Relaxed surfaces of SrMg2Sb2 (P-3m1)

Miller indices refer to the conventional cell with roughly a = 4.7 Å, c = 7.8 Å. A slab's termination, or an adsorbate's site, needn't be the most stable one. Unless it was free, the lattice is the bulk crystal's, which may come from another functional.

A (01-11) slab (8 Mg, 8 Sb and 4 Sr atoms), relaxed in r2SCAN:
20
Lattice="4.725 0 0 -2.3625 8.8613 0 0 0 28.424" pbc="T T F"
Mg 2.363 5.03 8.104
Sb 0 6.461 8.432
Sr 0 0.029 8.84
Sb 2.363 2.408 8.978
Mg 0 3.785 9.881
Mg 0 6.86 11.305
Sb 2.363 8.301 12.112
Sr 2.363 1.898 12.375
Sb 0 4.319 12.702
Mg 2.363 5.74 13.479
Mg 2.363 8.79 14.945
Sb 2.363 1.35 15.722
Sr 0 3.771 16.049
Sb 2.363 6.229 16.312
Mg 0 7.67 17.119
Mg 2.363 1.884 18.543
Sb 0 3.261 19.446
Sr 2.363 5.64 19.584
Sb 0 8.069 19.992
Mg 0 0.638 20.32

A (0001) slab (4 Mg, 4 Sb and 2 Sr atoms), relaxed in r2SCAN:
10
Lattice="4.725 0 0 -2.3625 4.092 0 0 0 29.1156" pbc="T T F"
Mg 0 2.728 7.946
Sb 2.363 1.364 8.51
Sr 0 0 10.637
Sb 0 2.728 12.658
Mg 2.363 1.364 13.553
Mg 0 2.728 15.562
Sb 2.363 1.364 16.457
Sr 0 0 18.479
Sb 0 2.728 20.606
Mg 2.363 1.364 21.17

A (01-12) slab (12 Mg, 12 Sb and 6 Sr atoms), relaxed in r2SCAN:
30
Lattice="4.725 0 0 0 11.347 0 0 0 30.6087" pbc="T T F"
Sb 2.363 2.372 7.679
Mg 0 3.714 8.142
Sr 0 0.123 8.229
Sb 2.363 9.011 8.669
Mg 0 7.6 8.777
Sb 0 5.387 10.48
Mg 2.363 6.973 10.858
Sr 2.363 2.916 11.02
Mg 2.363 10.301 11.268
Sb 0 0.542 11.591
Sb 2.363 8.291 13.389
Mg 0 9.899 13.684
Sr 0 5.901 13.883
Mg 0 1.899 14.113
Sb 2.363 3.513 14.383
Sb 0 11.243 16.226
Mg 2.363 1.511 16.496
Sr 2.363 8.856 16.725
Mg 2.363 4.858 16.924
Sb 0 6.466 17.22
Sb 2.363 2.867 19.017
Mg 0 4.456 19.341
Sr 0 0.493 19.589
Mg 0 7.784 19.751
Sb 2.363 9.37 20.129
Mg 2.363 7.157 21.832
Sb 0 5.746 21.94
Sr 2.363 3.287 22.38
Mg 2.363 11.043 22.467
Sb 0 1.038 22.929
